Relaxed structures: amorphous Al68Zr19Si13 oxide

A learned potential made each cell by melting and quenching, and DFT then relaxed it at 0 K.

A cell of the glass, with its volume free (Al26O63Si5Zr7), relaxed in r2SCAN+rVV10:
101
Lattice="10.6405 0 0 0 10.6405 0 0 0 10.6405" pbc="T T T"
Zr 8.617 2.68 0.323
O 4.496 5.159 0.254
O 1.574 5.435 0.316
O 9.186 0.808 0.449
O 6.968 4.099 0.535
O 7.254 7.223 0.545
Zr 3.397 6.857 0.646
Al 10.559 5.049 0.761
Al 5.93 8.396 0.79
Al 6.089 1.046 1.045
O 4.695 2.115 0.989
Si 8.801 7.612 0.97
O 6.045 9.997 1.341
O 1.866 2.02 1.549
O 10.126 3.503 1.533
O 9.602 6.288 1.46
Si 2.058 10.058 1.46
O 2.329 8.411 1.591
Zr 6.014 5.357 1.724
O 5.053 7.271 1.875
O 7.364 1.934 2.032
Al 3.448 1.763 2.131
O 8.659 8.617 2.235
O 0.656 10.183 2.25
O 3.353 10.598 2.34
Al 0.752 2.819 2.541
O 4.439 4.32 2.803
O 2.785 6.295 2.798
Al 10.102 9.16 2.965
Al 2.074 7.795 3.228
O 1.535 4.186 3.399
O 7.069 5.76 3.414
O 0.367 7.638 3.427
O 5.658 0.819 3.52
Si 3.03 4.875 3.524
Si 6.952 1.749 3.585
O 3.481 2.211 3.841
Zr 4.717 9.714 3.9
O 0.098 2.113 4.023
O 9.418 4.725 4.031
Al 10.105 6.311 4.161
O 6.436 3.213 4.276
O 2.881 8.738 4.415
O 8.069 1.183 4.548
O 5.999 8.404 4.496
O 9.844 9.852 4.543
Al 4.636 3.386 4.668
Al 7.715 4.536 4.713
Al 7.064 7.059 4.664
O 8.836 7.322 4.862
Al 0.011 0.667 4.986
O 3.601 4.797 5.033
Al 2.916 1.446 5.319
O 1.632 0.191 5.438
Zr 0.085 3.68 5.458
O 0.576 5.754 5.516
O 4.155 0.016 5.668
O 6.86 5.712 5.847
Al 9.483 8.68 5.817
O 8.557 3.507 5.917
Al 8.204 1.83 6.145
O 1.882 2.753 6.114
Al 2.215 9.227 6.095
O 4.336 2.4 6.2
O 0.514 8.38 6.38
O 9.907 1.335 6.459
O 2.87 7.495 6.73
O 8.159 9.105 6.737
Al 1.241 6.81 6.761
Al 5.058 0.875 7.117
O 6.852 1.319 7.155
O 10.522 3.646 7.58
Al 6.912 5.763 7.626
Al 2.938 2.717 7.672
O 2.658 9.741 7.828
O 5.433 9.861 7.836
O 8.666 5.774 7.884
Al 6.986 8.986 7.932
O 6.163 7.38 8.001
Al 10.48 1.77 8.119
O 0.687 5.909 8.241
Zr 4.13 8.223 8.254
O 6.107 4.428 8.427
Si 9.921 4.949 8.37
O 1.61 1.757 8.454
O 4.335 1.813 8.526
O 3.121 4.11 8.714
Al 7.461 1.05 8.788
O 10.581 10.638 8.81
O 8.871 2.116 8.859
Al 1.716 0.067 8.965
O 7.776 10.008 9.195
Al 2.076 5.358 9.27
O 2.924 6.872 9.282
Zr 5.107 3.444 9.761
O 9.786 4.468 9.913
Al 9.406 10.069 10.005
O 6.634 1.762 10.12
O 4.626 8.3 10.242
O 9.624 8.41 10.468
O 2.181 10.339 10.553

A cell of the glass, with its volume free (Al26O63Si5Zr7), relaxed in r2SCAN+rVV10:
101
Lattice="10.4637 0 0 0 10.4637 0 0 0 10.4637" pbc="T T T"
O 8.912 5.385 0.055
Al 10.324 9.988 0.071
Al 7.937 1.413 0.208
O 1.977 6.152 0.232
O 8.587 10.237 0.28
Al 6.948 9.43 0.426
O 2.593 2.137 0.452
O 8.753 2.913 0.605
Zr 2.07 4.204 0.603
O 10.187 8.197 0.605
O 7.606 7.711 0.67
O 4.848 6.127 0.752
Al 2.869 9.573 0.758
O 6.535 0.813 1.042
Si 8.299 4.362 1.223
Al 3.276 7.026 1.181
O 6.673 4.385 1.31
O 3.912 0.211 1.641
O 4.052 3.831 1.557
O 0.24 10.374 1.846
O 2.26 8.44 2.041
O 6.073 9.054 2.073
O 1.254 3.643 2.302
Al 7.038 7.619 2.324
Zr 3.34 1.976 2.356
Al 5.011 5.198 2.432
Zr 0.277 8.311 2.535
Al 5.927 0.283 2.628
O 9.059 4.864 2.562
O 3.494 6.241 2.79
O 6.405 6.229 3.171
O 0.782 6.498 3.169
Al 0.375 4.774 3.325
Al 0.275 0.631 3.393
O 8.463 7.789 3.409
O 5.01 1.561 3.475
O 9.477 1.717 3.696
O 1.945 1.138 3.827
O 7.327 0.106 3.951
O 4.962 4.325 4.057
Al 2.473 6.519 4.244
O 0.058 9.553 4.346
Zr 8.204 5.741 4.4
O 7.243 2.711 4.531
Si 8.168 1.422 4.564
O 1.875 4.881 4.67
O 9.828 4.515 4.831
Zr 5.315 2.749 5.288
Zr 8.346 8.967 5.316
Al 5.048 5.545 5.365
O 3.991 6.87 5.364
O 1.859 7.798 5.412
Si 2.086 1.409 5.479
Al 0.779 4.101 5.739
O 9.098 6.93 5.678
O 3.558 1.892 5.767
O 0.867 2.388 5.793
O 6.754 5.536 5.816
Al 0.848 9.064 6.028
O 8.593 0.738 6.055
O 1.728 0.103 6.377
O 4.325 4.39 6.511
O 6.947 8.402 6.457
Al 3.185 7.77 6.747
O 9.771 8.852 6.821
O 6.548 3.199 6.913
O 5.677 0.74 7.385
O 1.432 4.284 7.371
O 4.613 8.641 7.429
Al 7.096 4.849 7.47
Al 9.402 7.078 7.482
Al 9.129 1.016 7.75
Al 3.137 4.813 7.674
O 8.861 5.246 7.684
O 1.902 8.708 7.836
O 9.747 2.735 7.921
O 2.888 6.478 7.946
Al 6.421 7.791 8.084
Si 4.969 10.021 8.221
Al 6.396 2.13 8.268
Si 0.836 3.049 8.3
O 1.95 1.894 8.382
O 5.946 6.007 8.392
Al 1.724 10.43 8.417
O 8.123 7.602 8.635
O 10.335 0.188 8.703
O 3.655 0.268 8.896
O 7.811 1.324 8.888
O 0.104 6.974 8.861
O 7.267 3.908 9.111
Al 9.1 4.179 9.133
O 3.398 4.053 9.249
Al 1.876 7.351 9.185
O 6.053 9.273 9.286
Al 3.503 2.045 9.404
O 5.213 2.479 9.517
O 0.488 3.834 9.689
Zr 5.478 4.611 10.03
Al 9.055 7.172 10.11
O 3.303 8.169 10.235
O 1.589 10.106 10.193

A cell of the glass, with its volume free (Al26O63Si5Zr7), relaxed in r2SCAN+rVV10:
101
Lattice="10.7074 0 0 0 10.7074 0 0 0 10.7074" pbc="T T T"
O 2.705 2.879 0.052
O 9.633 3.499 0.091
Zr 4.819 7.285 0.065
O 8.881 6.657 0.25
O 1.066 5.041 0.48
O 2.373 0.337 0.597
O 3.976 5.502 0.551
Al 1.452 1.772 0.657
O 6.39 5.901 0.797
O 4.976 1.043 0.926
O 10.645 10.123 1.01
Zr 8.641 10.431 1.003
Al 8.326 2.671 1.08
Al 5.502 4.346 1.121
Si 0.028 4.1 1.257
Al 0.868 8.659 1.371
O 7.413 8.885 1.363
Zr 3.728 10.19 1.641
O 6.834 3.221 1.764
O 0.738 2.78 1.878
Al 9.35 6.467 1.9
O 4.432 8.115 1.897
O 9.66 4.78 2.221
O 0.124 7.368 2.245
O 8.963 1.52 2.257
O 4.511 3.642 2.383
O 2.128 9.17 2.494
Zr 5.547 1.658 2.851
O 9.072 9.866 3.078
O 3.605 0.804 3.236
O 6.331 10.601 3.206
Zr 7.393 8.778 3.341
O 8.723 7.091 3.462
Al 4.114 7.59 3.549
Al 9.73 0.688 3.651
O 0.788 0.496 3.811
Al 4.382 4.133 4.003
O 3.434 5.984 3.957
Al 10.486 7.17 4.097
O 5.787 7.602 4.155
Al 1.905 9.753 4.196
O 0.768 5.726 4.333
O 2.691 3.723 4.422
O 5.269 2.537 4.721
O 0.725 8.558 4.72
O 3.396 8.735 4.667
Si 2.18 5.263 4.786
Zr 1.913 1.821 4.909
O 5.595 4.949 4.941
O 8.955 0.788 5.263
O 0.273 2.666 5.457
Al 5.831 6.55 5.553
O 8.157 8.864 5.568
O 2.323 0.002 5.827
O 8.26 3.533 5.946
O 10.015 7.086 6.02
Zr 6.384 3.456 6.153
O 7.384 6.367 6.215
Si 8.839 10.251 6.285
O 2.427 5.19 6.434
Al 3.523 8.538 6.406
Si 8.499 7.446 6.49
Al 0.471 8.424 6.456
Al 9.696 2.823 6.626
O 4.476 7.045 6.568
O 10.266 9.822 6.886
O 2.475 2.232 7.001
O 1.994 8.076 7.268
Al 1.836 3.802 7.527
O 4.108 9.747 7.538
O 7.781 10.475 7.487
Al 2.785 0.524 7.585
O 5.22 4.684 7.615
Al 3.75 5.808 7.74
O 6.546 2.436 8.034
O 0.141 3.619 7.959
O 8.562 7.851 8.017
O 9.101 1.915 8.074
Al 7.604 1.11 8.738
O 1.731 10.249 8.662
O 2.738 4.655 8.778
O 4.04 1.093 8.921
Al 6.146 3.922 8.91
Al 7.792 9.09 8.941
O 3.617 7.092 9.069
Al 2.48 8.585 9.064
Al 4.868 10.253 9.06
Al 10.116 2.651 9.289
O 7.457 4.973 9.338
O 6.544 10.337 9.435
O 6.671 7.611 9.709
O 9.216 9.848 9.743
Al 0.366 10.212 9.888
O 0.357 1.383 10.013
O 4.034 9.229 10.243
O 5.261 3.424 10.297
Si 7.498 6.271 10.291
O 1.245 8.484 10.345
Al 4.181 2.021 10.392
O 8.01 1.47 10.506
Al 2.618 4.641 10.539

A cell of the glass, with its volume free (Al26O63Si5Zr7), relaxed in r2SCAN+rVV10:
101
Lattice="10.5843 0 0 0 10.5843 0 0 0 10.5843" pbc="T T T"
Zr 2.92 4.902 0.228
O 4.882 5.194 0.179
Al 10.061 5.48 0.242
O 0.386 8.181 0.332
O 9.095 1.069 0.532
O 7.034 3.766 0.472
O 4.313 9.785 0.731
O 7.723 9.134 1.039
O 0.99 5.382 1.136
Al 9.559 2.568 1.232
O 8.926 6.423 1.194
Al 6.05 9.897 1.173
O 2.019 10.068 1.354
Al 1.094 8.66 1.861
O 0.445 2.479 2.14
Al 3.603 0.014 2.236
Al 6.91 3.998 2.159
O 3.067 1.768 2.399
O 3.135 4.675 2.386
Zr 7.699 7.336 2.435
O 5.503 0.516 2.467
O 5.885 8.582 2.489
O 8.381 3.049 2.552
O 2.14 7.379 2.608
Al 1.7 5.64 2.688
O 6.532 5.619 2.735
O 5.505 3.09 2.802
Si 1.586 1.954 3.111
O 0.059 8.826 3.25
Si 5.683 1.655 3.582
Al 3.783 3.464 3.561
O 3.735 9.493 3.694
O 1.269 0.622 3.921
O 8.909 0.356 3.99
O 8.963 7.161 3.952
Al 8.71 2.164 4.07
Al 2.843 8.013 4.117
Si 5.36 8.626 4.058
O 2.022 3.157 4.209
O 0.776 5.56 4.166
Al 10.485 10.235 4.299
Al 5.812 5.851 4.412
O 4.385 7.231 4.405
O 7.003 1.694 4.498
O 6.637 7.572 4.494
O 4.399 1.718 4.576
Al 0.024 7.172 4.62
O 4.61 4.518 4.796
O 9.891 3.005 4.942
O 5.832 9.942 4.997
Al 0.685 3.998 5.128
O 1.501 8.077 5.198
Al 7.579 10.441 5.188
O 7.318 5.34 5.282
Al 8.082 7.179 5.608
O 8.198 8.961 6.031
O 10.481 10.074 6.061
O 9.848 6.689 6.192
Zr 4.068 0.495 6.27
Al 4.662 3.994 6.512
O 8.103 0.798 6.602
O 3.609 8.961 6.708
O 3.639 2.618 6.843
O 6.375 3.448 6.811
O 1.091 4.308 6.829
O 2.203 0.545 6.955
Al 7.485 4.877 6.983
Zr 1.441 9.181 7.036
O 7.241 6.738 7.168
Al 6.964 1.881 7.345
O 4.313 5.532 7.286
Al 9.104 9.918 7.281
Al 0.065 5.716 7.476
O 1.57 7.062 7.606
O 5.516 0.86 7.689
O 9.097 4.53 7.679
Zr 1.907 2.472 8.017
Zr 3.691 7.218 7.996
O 0.032 2.062 8.343
O 10.348 8.914 8.352
Si 6.746 6.842 8.689
O 7.852 2.29 8.815
Al 9.387 3.191 8.804
O 6.656 5.176 8.854
O 8.297 10.14 8.915
O 5.413 7.673 8.954
O 2.289 8.978 9.094
O 5.15 3.022 9.337
O 10.562 6.138 9.259
Al 4.956 1.314 9.382
Al 1.183 7.508 9.391
O 3.248 0.97 9.472
O 7.988 7.32 9.542
O 2.233 3.604 9.58
O 2.723 6.62 9.834
Al 7.879 0.928 9.936
Si 5.929 4.238 10.012
Zr 9.099 8.738 10.169
Al 2.874 10.063 10.323
O 6.226 0.6 10.424
O 9.674 3.778 10.489

A cell of the glass, with its volume free (Al26O63Si5Zr7), relaxed in r2SCAN+rVV10:
101
Lattice="10.5647 0 0 0 10.5647 0 0 0 10.5647" pbc="T T T"
Al 9.877 9.276 0.046
O 3.234 0.021 0.328
O 8.679 8.14 0.651
Al 2.728 8.83 0.689
O 0.968 8.935 0.716
Al 8.974 1.187 0.809
O 7.377 1.924 0.838
O 10.102 2.532 0.898
O 3.632 7.28 0.986
O 1.774 3.479 1.232
Al 3.466 3.97 1.187
O 6.018 4.734 1.278
O 4.201 2.373 1.445
O 9.708 10.424 1.664
O 8.236 6.048 1.788
Al 3.329 0.853 1.952
Al 8.159 7.816 2.265
O 1.617 0.844 2.457
Si 7.081 5.1 2.496
O 2.89 9.184 2.559
Zr 6.016 2.158 2.731
Zr 0.557 2.628 2.733
O 3.414 4.865 2.713
O 6.714 8.58 2.721
Zr 0.676 9.486 2.725
O 4.687 0.401 2.977
O 7.664 3.662 3.046
Zr 3.387 6.872 3.03
O 1.41 7.002 3.051
O 9.568 8.292 3.192
O 10.293 4.378 3.529
O 7.278 0.854 3.6
O 6.359 5.931 3.645
Al 6.855 9.745 3.94
O 9.744 1.912 4.06
O 2.311 2.708 4.111
O 5.098 3.201 4.059
Al 0.554 5.842 4.066
Al 3.997 9.738 4.161
Al 3.549 4.087 4.424
Al 8.825 3.562 4.551
O 3.729 7.986 4.657
O 0.482 9.715 4.783
Al 8.582 0.912 5.015
O 4.342 5.551 5.041
Al 9.626 8.493 4.975
O 8.27 9.683 5.027
O 9.935 6.696 5.07
O 5.561 9.628 5.107
O 3.191 0.318 5.246
O 1.845 5.264 5.16
O 7.899 4.918 5.417
Al 6.154 5.324 5.375
Si 2.642 1.795 5.461
O 7.829 2.399 5.603
O 3.438 3.007 6.234
O 10.049 3.985 6.219
Al 4.206 6.942 6.154
O 1.268 1.528 6.332
Al 9.248 5.583 6.284
Al 0.439 10.337 6.464
O 5.955 6.743 6.553
O 9.508 0.76 6.748
O 9.945 8.778 6.753
Al 6.737 2.61 6.913
O 5.767 4.086 6.879
Al 1.713 5.428 6.901
O 5.712 1.229 7.058
Al 0.456 2.883 7.145
O 3.813 8.429 7.075
Zr 5.52 9.875 7.112
O 0.377 6.379 7.429
O 8.513 6.761 7.411
O 3.326 5.873 7.488
Si 9.91 7.577 7.8
O 1.415 9.702 7.772
O 1.623 3.996 7.967
Zr 4.024 3.868 8.076
Al 6.788 7.035 8.149
Si 2.81 9.096 8.136
O 6.718 8.803 8.192
Al 9.114 1.228 8.391
O 3.8 10.368 8.411
O 7.671 2.223 8.461
O 10.393 2.398 8.711
O 3.269 2.246 9.204
O 5.292 6.426 9.27
O 9.988 7.936 9.334
O 5.67 3.631 9.48
O 2.806 8.138 9.457
O 7.637 5.987 9.582
Si 3.96 0.864 9.653
O 9.199 0.21 9.813
O 5.52 0.822 9.881
Al 6.579 2.159 9.864
Al 3.664 6.592 9.874
Zr 0.721 3.72 10.095
O 3.271 4.869 10.159
Al 6.203 5.173 10.152
O 10.303 5.32 10.36
Al 9.012 6.51 10.558
